Relaxed structures from a DFT study of P on Ge's site at the Lomer edge dislocation in Ge (Fd-3m)

They can include metastable forms and reference structures, such as a clean host or a free molecule. Learned potentials proposed many of the starting structures, and made any amorphous part.

The defect in the dipole's cell (Ge559P, charge -1), relaxed in r2SCAN:
560
Lattice="19.962 -20.1924 -2.0262 19.9653 20.1924 1.9898 0 0 16.0607" pbc="T T T"
Ge 20.03 -18.035 -0.018
Ge 22.142 -16.587 -0.02
Ge 18.149 -16.54 -0.016
Ge 20.498 -12.267 -0.017
Ge 24.51 -12.271 -0.022
Ge 16.588 -12.208 -0.014
Ge 12.66 -12.074 -0.011
Ge 10.642 -10.756 -0.01
Ge 14.667 -10.756 -0.013
Ge 18.565 -10.792 -0.015
Ge 22.509 -10.819 -0.019
Ge 26.578 -10.847 -0.025
Ge 8.648 -6.766 -0.008
Ge 12.648 -6.764 -0.011
Ge 16.527 -6.601 -0.013
Ge 20.405 -6.494 -0.017
Ge 24.437 -6.456 -0.022
Ge 28.559 -6.312 -0.026
Ge 32.655 -6.31 -0.031
Ge 10.647 -5.469 -0.009
Ge 6.782 -5.259 -0.007
Ge 14.514 -5.258 -0.012
Ge 18.369 -5.055 -0.015
Ge 22.348 -5.036 -0.019
Ge 26.406 -4.958 -0.023
Ge 34.81 -4.955 -0.034
Ge 30.608 -4.777 -0.03
Ge 9.403 -1.305 -0.009
Ge 11.898 -1.304 -0.01
Ge 5.635 -0.819 -0.004
Ge 15.665 -0.818 -0.014
Ge 1.606 -0.746 0
Ge 19.692 -0.748 -0.018
Ge 23.721 -0.698 -0.018
Ge 37.505 -0.698 -0.037
Ge 27.824 -0.565 -0.023
Ge 33.412 -0.539 -0.006
Ge 19.686 -19.441 1.991
Ge 22.34 -15.155 1.988
Ge 18.363 -15.131 1.994
Ge 20.401 -13.694 1.989
Ge 24.432 -13.736 1.985
Ge 16.515 -13.595 1.981
Ge 10.646 -9.42 1.999
Ge 14.667 -9.417 1.995
Ge 18.564 -9.397 1.993
Ge 22.51 -9.368 1.989
Ge 26.578 -9.346 1.983
Ge 30.608 -9.335 1.98
Ge 8.63 -8.098 2
Ge 12.66 -8.096 1.996
Ge 16.594 -7.973 1.994
Ge 20.498 -7.921 1.991
Ge 24.513 -7.92 1.986
Ge 28.587 -7.825 1.982
Ge 10.649 -4.167 1.998
Ge 6.871 -3.897 2
Ge 14.431 -3.895 1.996
Ge 18.187 -3.638 1.992
Ge 22.163 -3.605 1.988
Ge 26.264 -3.5 1.985
Ge 34.957 -3.498 1.974
Ge 30.605 -3.246 1.979
Ge 8.876 -2.593 1.999
Ge 12.424 -2.594 1.998
Ge 5.188 -2.216 2.003
Ge 16.114 -2.214 1.994
Ge 20.065 -2.15 1.99
Ge 24.075 -2.11 1.989
Ge 37.148 -2.111 1.97
Ge 28.24 -1.977 1.983
Ge 32.98 -1.979 1.976
Ge 8.273 1.974 2.002
Ge 13.022 1.974 1.996
Ge 4.098 2.115 2.007
Ge 17.186 2.115 1.989
Ge 21.198 2.157 1.988
Ge 25.149 2.218 1.984
Ge 36.04 2.207 1.975
Ge 28.825 2.602 1.982
P 32.347 2.615 1.98
Ge 10.647 3.245 1.999
Ge 6.298 3.499 2.003
Ge 14.991 3.503 1.993
Ge 19.097 3.612 1.99
Ge 23.075 3.649 1.986
Ge 26.82 3.916 1.982
Ge 34.337 3.882 1.978
Ge 30.619 4.157 1.978
Ge 8.626 7.827 2
Ge 12.668 7.828 1.996
Ge 16.743 7.926 1.992
Ge 20.755 7.929 1.987
Ge 24.661 7.984 1.984
Ge 28.598 8.108 1.982
Ge 10.647 9.338 1.998
Ge 14.677 9.35 1.995
Ge 18.744 9.378 1.989
Ge 22.688 9.404 1.985
Ge 26.588 9.427 1.983
Ge 24.736 13.587 1.984
Ge 16.821 13.743 1.992
Ge 20.855 13.702 1.988
Ge 22.894 15.135 1.986
Ge 18.912 15.16 1.99
Ge 20.059 -18.036 3.998
Ge 22.16 -16.586 3.995
Ge 18.184 -16.546 4.002
Ge 20.496 -12.268 3.998
Ge 24.509 -12.271 3.993
Ge 16.581 -12.22 3.996
Ge 12.659 -12.076 4.011
Ge 10.642 -10.759 4.006
Ge 14.666 -10.76 4.002
Ge 18.559 -10.799 3.995
Ge 22.508 -10.82 3.996
Ge 26.577 -10.847 3.99
Ge 8.648 -6.767 4.008
Ge 12.648 -6.765 4.004
Ge 16.528 -6.601 4.002
Ge 20.405 -6.494 3.998
Ge 24.437 -6.456 3.993
Ge 28.559 -6.312 3.99
Ge 32.655 -6.31 3.985
Ge 10.647 -5.47 4.006
Ge 6.782 -5.26 4.008
Ge 14.514 -5.258 4.003
Ge 18.369 -5.055 4
Ge 22.348 -5.036 3.996
Ge 26.406 -4.958 3.993
Ge 34.81 -4.955 3.982
Ge 30.608 -4.777 3.989
Ge 9.403 -1.305 4.006
Ge 11.898 -1.304 4.005
Ge 5.635 -0.819 4.011
Ge 15.665 -0.818 4.001
Ge 1.607 -0.747 4.014
Ge 19.692 -0.748 3.997
Ge 23.721 -0.699 3.997
Ge 37.505 -0.698 3.978
Ge 27.824 -0.564 3.987
Ge 33.413 -0.54 3.959
Ge 7.865 0.559 4.009
Ge 13.435 0.561 4.003
Ge 3.759 0.699 4.015
Ge 17.54 0.703 3.997
Ge 21.57 0.756 3.996
Ge 25.595 0.826 3.995
Ge 35.633 0.825 3.99
Ge 29.348 1.32 3.983
Ge 31.854 1.328 3.96
Ge 10.648 4.778 4.006
Ge 6.441 4.96 4.011
Ge 14.852 4.962 4
Ge 18.908 5.042 3.997
Ge 22.885 5.064 3.993
Ge 26.738 5.269 3.995
Ge 34.451 5.261 3.993
Ge 30.631 5.47 3.996
Ge 8.598 6.312 4.008
Ge 12.696 6.314 4.004
Ge 16.819 6.463 4
Ge 20.848 6.502 3.995
Ge 24.724 6.613 3.992
Ge 28.616 6.758 3.977
Ge 32.61 6.792 3.989
Ge 18.746 10.829 3.997
Ge 22.691 10.799 3.993
Ge 26.593 10.768 3.991
Ge 14.678 10.851 4.003
Ge 24.666 12.215 3.992
Ge 16.742 12.278 3.999
Ge 20.758 12.275 3.995
Ge 12.667 12.369 4.004
Ge 19.101 16.591 3.998
Ge 23.081 16.553 3.994
Ge 21.202 18.04 3.996
Ge 19.688 -19.441 6.005
Ge 22.345 -15.154 6.004
Ge 18.368 -15.128 6.009
Ge 20.405 -13.693 6.006
Ge 24.435 -13.735 6.001
Ge 16.525 -13.583 6.011
Ge 10.645 -9.421 6.014
Ge 14.667 -9.419 6.01
Ge 18.563 -9.4 6.004
Ge 22.509 -9.369 6.004
Ge 26.578 -9.346 5.998
Ge 30.608 -9.335 5.995
Ge 8.63 -8.099 6.015
Ge 12.66 -8.099 6.011
Ge 16.594 -7.975 6.008
Ge 20.497 -7.923 6.004
Ge 24.512 -7.92 6.001
Ge 28.587 -7.825 5.997
Ge 10.649 -4.168 6.014
Ge 6.87 -3.897 6.015
Ge 14.43 -3.896 6.011
Ge 18.186 -3.639 6.007
Ge 22.161 -3.606 6.003
Ge 26.264 -3.497 5.999
Ge 34.942 -3.479 5.979
Ge 30.603 -3.237 5.992
Ge 8.875 -2.594 6.014
Ge 12.423 -2.595 6.013
Ge 5.188 -2.216 6.018
Ge 16.113 -2.214 6.009
Ge 20.064 -2.15 6.005
Ge 24.072 -2.11 6.006
Ge 37.144 -2.107 5.986
Ge 28.236 -1.969 6
Ge 32.965 -1.945 5.984
Ge 8.279 1.974 6.017
Ge 13.022 1.974 6.011
Ge 4.112 2.114 6.023
Ge 17.184 2.115 6.004
Ge 21.192 2.157 6.003
Ge 25.138 2.22 6.001
Ge 36.08 2.222 5.996
Ge 28.833 2.604 6.002
Ge 32.387 2.617 5.989
Ge 10.649 3.244 6.014
Ge 6.306 3.499 6.019
Ge 14.991 3.503 6.008
Ge 19.093 3.612 6.005
Ge 23.067 3.649 6.002
Ge 26.821 3.9 5.998
Ge 34.398 3.904 6.002
Ge 30.605 4.177 6.007
Ge 8.626 7.826 6.016
Ge 12.668 7.828 6.011
Ge 16.744 7.926 6.007
Ge 20.756 7.929 6.002
Ge 24.663 7.983 6.001
Ge 28.605 8.094 5.991
Ge 10.647 9.338 6.013
Ge 14.677 9.35 6.01
Ge 18.745 9.377 6.004
Ge 22.689 9.403 6.001
Ge 26.596 9.419 5.993
Ge 24.736 13.588 5.999
Ge 16.821 13.743 6.008
Ge 20.855 13.702 6.003
Ge 22.894 15.136 6.001
Ge 18.912 15.16 6.006
Ge 20.059 -18.035 8.012
Ge 22.161 -16.586 8.01
Ge 18.183 -16.546 8.014
Ge 20.499 -12.266 8.014
Ge 24.512 -12.27 8.009
Ge 16.592 -12.208 8.017
Ge 12.661 -12.079 8.019
Ge 10.643 -10.76 8.021
Ge 14.667 -10.76 8.017
Ge 18.566 -10.791 8.015
Ge 22.51 -10.819 8.011
Ge 26.579 -10.846 8.006
Ge 8.647 -6.768 8.023
Ge 12.647 -6.767 8.019
Ge 16.528 -6.603 8.017
Ge 20.403 -6.497 8.013
Ge 24.437 -6.456 8.008
Ge 28.559 -6.309 8.004
Ge 32.654 -6.306 7.999
Ge 10.646 -5.471 8.021
Ge 6.782 -5.26 8.023
Ge 14.514 -5.26 8.018
Ge 18.369 -5.056 8.015
Ge 22.346 -5.038 8.011
Ge 26.405 -4.956 8.008
Ge 34.804 -4.944 7.991
Ge 30.607 -4.772 8.002
Ge 9.403 -1.305 8.022
Ge 11.897 -1.304 8.02
Ge 5.636 -0.82 8.026
Ge 15.664 -0.818 8.016
Ge 1.608 -0.746 8.03
Ge 19.689 -0.748 8.013
Ge 23.715 -0.698 8.012
Ge 37.501 -0.693 7.994
Ge 27.815 -0.557 8.005
Ge 33.396 -0.551 8.001
Ge 7.866 0.559 8.024
Ge 13.434 0.561 8.018
Ge 3.761 0.699 8.03
Ge 17.538 0.703 8.012
Ge 21.565 0.756 8.011
Ge 25.587 0.825 8.009
Ge 35.626 0.826 8.001
Ge 29.357 1.304 8.005
Ge 31.85 1.303 7.994
Ge 10.649 4.778 8.021
Ge 6.444 4.96 8.027
Ge 14.852 4.962 8.016
Ge 18.907 5.042 8.012
Ge 22.883 5.065 8.009
Ge 26.741 5.265 8.006
Ge 34.475 5.271 8.007
Ge 30.61 5.484 8.01
Ge 8.6 6.312 8.024
Ge 12.696 6.314 8.019
Ge 16.819 6.463 8.015
Ge 20.847 6.503 8.011
Ge 24.727 6.609 8.007
Ge 28.606 6.772 8.006
Ge 32.61 6.777 8.003
Ge 18.746 10.83 8.012
Ge 22.692 10.798 8.009
Ge 26.596 10.764 8.002
Ge 14.677 10.851 8.018
Ge 24.669 12.212 8.004
Ge 16.742 12.278 8.015
Ge 20.759 12.275 8.01
Ge 12.666 12.37 8.019
Ge 19.098 16.593 8.013
Ge 23.08 16.553 8.01
Ge 21.201 18.04 8.012
Ge 19.688 -19.441 10.018
Ge 22.345 -15.154 10.018
Ge 18.367 -15.128 10.021
Ge 20.405 -13.693 10.02
Ge 24.435 -13.735 10.016
Ge 16.525 -13.582 10.023
Ge 10.645 -9.421 10.028
Ge 14.667 -9.418 10.024
Ge 18.562 -9.4 10.026
Ge 22.51 -9.368 10.02
Ge 26.578 -9.345 10.014
Ge 30.608 -9.333 10.01
Ge 8.63 -8.099 10.03
Ge 12.66 -8.099 10.027
Ge 16.594 -7.974 10.025
Ge 20.497 -7.923 10.024
Ge 24.513 -7.918 10.017
Ge 28.588 -7.822 10.012
Ge 10.649 -4.168 10.028
Ge 6.871 -3.897 10.03
Ge 14.43 -3.896 10.026
Ge 18.186 -3.639 10.022
Ge 22.161 -3.606 10.018
Ge 26.263 -3.497 10.015
Ge 34.949 -3.49 10.005
Ge 30.603 -3.239 10.01
Ge 8.875 -2.594 10.029
Ge 12.423 -2.595 10.028
Ge 5.188 -2.216 10.033
Ge 16.113 -2.214 10.024
Ge 20.063 -2.15 10.02
Ge 24.071 -2.11 10.019
Ge 37.145 -2.108 10
Ge 28.233 -1.969 10.013
Ge 32.973 -1.969 10.006
Ge 8.279 1.974 10.032
Ge 13.021 1.974 10.026
Ge 4.112 2.114 10.038
Ge 17.183 2.115 10.019
Ge 21.191 2.158 10.018
Ge 25.136 2.221 10.015
Ge 36.076 2.224 10.006
Ge 28.831 2.601 10.012
Ge 32.381 2.601 10.01
Ge 10.65 3.244 10.029
Ge 6.307 3.499 10.034
Ge 14.99 3.503 10.024
Ge 19.092 3.612 10.021
Ge 23.066 3.648 10.017
Ge 26.822 3.899 10.013
Ge 34.388 3.9 10.008
Ge 30.606 4.171 10.009
Ge 8.627 7.827 10.031
Ge 12.668 7.829 10.027
Ge 16.743 7.927 10.022
Ge 20.754 7.93 10.018
Ge 24.663 7.982 10.015
Ge 28.595 8.108 10.013
Ge 10.647 9.339 10.029
Ge 14.677 9.351 10.026
Ge 18.743 9.38 10.021
Ge 22.689 9.403 10.016
Ge 26.588 9.428 10.014
Ge 24.738 13.583 10.014
Ge 20.854 13.703 10.018
Ge 16.816 13.75 10.019
Ge 22.896 15.133 10.016
Ge 18.911 15.162 10.02
Ge 20.059 -18.036 12.026
Ge 22.16 -16.586 12.025
Ge 18.184 -16.546 12.027
Ge 20.496 -12.268 12.029
Ge 24.51 -12.271 12.024
Ge 16.581 -12.22 12.038
Ge 12.659 -12.075 12.026
Ge 10.642 -10.759 12.036
Ge 14.666 -10.759 12.032
Ge 18.558 -10.799 12.035
Ge 22.508 -10.82 12.027
Ge 26.577 -10.846 12.021
Ge 8.648 -6.767 12.038
Ge 12.647 -6.764 12.034
Ge 16.527 -6.601 12.032
Ge 20.405 -6.493 12.029
Ge 24.437 -6.455 12.024
Ge 28.56 -6.309 12.021
Ge 32.654 -6.306 12.016
Ge 10.646 -5.47 12.036
Ge 6.782 -5.259 12.038
Ge 14.514 -5.258 12.034
Ge 18.369 -5.055 12.031
Ge 22.348 -5.035 12.027
Ge 26.406 -4.955 12.023
Ge 34.804 -4.944 12.017
Ge 30.607 -4.772 12.018
Ge 9.403 -1.306 12.037
Ge 11.897 -1.304 12.035
Ge 5.636 -0.819 12.041
Ge 15.664 -0.818 12.031
Ge 1.608 -0.747 12.044
Ge 19.689 -0.748 12.028
Ge 23.714 -0.698 12.026
Ge 37.5 -0.693 12.008
Ge 27.814 -0.557 12.02
Ge 33.396 -0.552 12.012
Ge 7.866 0.559 12.039
Ge 13.434 0.561 12.034
Ge 3.761 0.699 12.045
Ge 17.538 0.703 12.027
Ge 21.566 0.755 12.026
Ge 25.587 0.825 12.021
Ge 35.626 0.826 12.01
Ge 29.357 1.304 12.018
Ge 31.85 1.302 12.026
Ge 10.649 4.778 12.037
Ge 6.444 4.96 12.042
Ge 14.851 4.962 12.031
Ge 18.907 5.042 12.027
Ge 22.883 5.065 12.023
Ge 26.741 5.265 12.019
Ge 34.475 5.271 12.009
Ge 30.61 5.485 12.008
Ge 8.6 6.312 12.039
Ge 12.696 6.314 12.034
Ge 16.819 6.463 12.03
Ge 20.847 6.503 12.025
Ge 24.726 6.609 12.022
Ge 28.606 6.773 12.019
Ge 32.61 6.777 12.014
Ge 18.743 10.835 12.028
Ge 22.691 10.799 12.023
Ge 26.595 10.764 12.026
Ge 14.677 10.853 12.033
Ge 24.668 12.212 12.025
Ge 16.738 12.287 12.03
Ge 20.758 12.277 12.025
Ge 12.666 12.372 12.034
Ge 19.098 16.594 12.029
Ge 23.081 16.552 12.024
Ge 21.202 18.04 12.026
Ge 19.685 -19.441 14.033
Ge 22.34 -15.155 14.034
Ge 18.363 -15.131 14.036
Ge 20.401 -13.694 14.036
Ge 24.432 -13.736 14.031
Ge 10.646 -9.419 14.043
Ge 14.666 -9.417 14.039
Ge 18.564 -9.396 14.038
Ge 22.51 -9.368 14.034
Ge 26.578 -9.346 14.028
Ge 30.608 -9.335 14.025
Ge 8.63 -8.098 14.046
Ge 12.66 -8.096 14.042
Ge 16.594 -7.973 14.04
Ge 20.498 -7.921 14.037
Ge 24.513 -7.919 14.032
Ge 28.587 -7.825 14.027
Ge 10.649 -4.167 14.044
Ge 6.87 -3.897 14.046
Ge 14.43 -3.895 14.041
Ge 18.186 -3.638 14.038
Ge 22.162 -3.605 14.034
Ge 26.264 -3.497 14.032
Ge 34.942 -3.479 14.031
Ge 30.603 -3.237 14.027
Ge 8.875 -2.593 14.044
Ge 12.423 -2.595 14.043
Ge 5.188 -2.215 14.048
Ge 16.113 -2.214 14.04
Ge 20.064 -2.15 14.035
Ge 24.073 -2.109 14.035
Ge 37.144 -2.107 14.015
Ge 28.236 -1.97 14.026
Ge 32.964 -1.945 14.029
Ge 8.279 1.974 14.047
Ge 13.022 1.974 14.041
Ge 17.184 2.115 14.034
Ge 21.192 2.157 14.034
Ge 25.138 2.219 14.028
Ge 36.08 2.222 14.015
Ge 28.833 2.604 14.021
Ge 32.387 2.618 14.031
Ge 10.649 3.244 14.044
Ge 6.306 3.499 14.049
Ge 14.99 3.503 14.039
Ge 19.093 3.612 14.036
Ge 23.067 3.649 14.031
Ge 26.821 3.9 14.027
Ge 34.399 3.904 14.014
Ge 30.605 4.177 14.011
Ge 8.626 7.827 14.046
Ge 12.668 7.829 14.041
Ge 16.743 7.926 14.037
Ge 20.755 7.93 14.032
Ge 24.663 7.984 14.028
Ge 28.605 8.093 14.036
Ge 10.647 9.339 14.044
Ge 14.677 9.351 14.04
Ge 18.743 9.379 14.034
Ge 22.688 9.404 14.031
Ge 26.596 9.419 14.034
Ge 24.735 13.588 14.03
Ge 20.854 13.704 14.034
Ge 16.816 13.75 14.042
Ge 22.893 15.136 14.032
Ge 18.911 15.162 14.036
Ge 16.514 -13.596 14.053
Ge 4.112 2.114 14.053
Ge 13.435 0.561 16.049
Ge 17.54 0.703 16.042
Ge 21.57 0.756 16.041
Ge 25.595 0.827 16.036
Ge 35.633 0.825 16.02
Ge 29.346 1.32 16.04
Ge 14.852 4.962 16.046
Ge 18.908 5.042 16.043
Ge 22.885 5.064 16.038
Ge 26.738 5.268 16.031
Ge 34.45 5.26 16.023
Ge 30.632 5.471 16.021
Ge 12.696 6.314 16.049
Ge 16.819 6.463 16.045
Ge 20.848 6.503 16.04
Ge 24.724 6.613 16.036
Ge 28.616 6.757 16.049
Ge 32.611 6.793 16.028
Ge 18.746 10.83 16.042
Ge 22.691 10.799 16.038
Ge 26.593 10.769 16.036
Ge 14.677 10.851 16.048
Ge 24.666 12.215 16.037
Ge 16.742 12.279 16.044
Ge 20.758 12.276 16.04
Ge 12.666 12.37 16.048
Ge 19.097 16.594 16.044
Ge 23.08 16.554 16.04
Ge 21.201 18.041 16.042
Ge 7.865 0.559 16.054
Ge 3.759 0.699 16.06
Ge 31.852 1.329 16.06
Ge 10.648 4.779 16.052
Ge 6.441 4.96 16.057
Ge 8.598 6.312 16.054
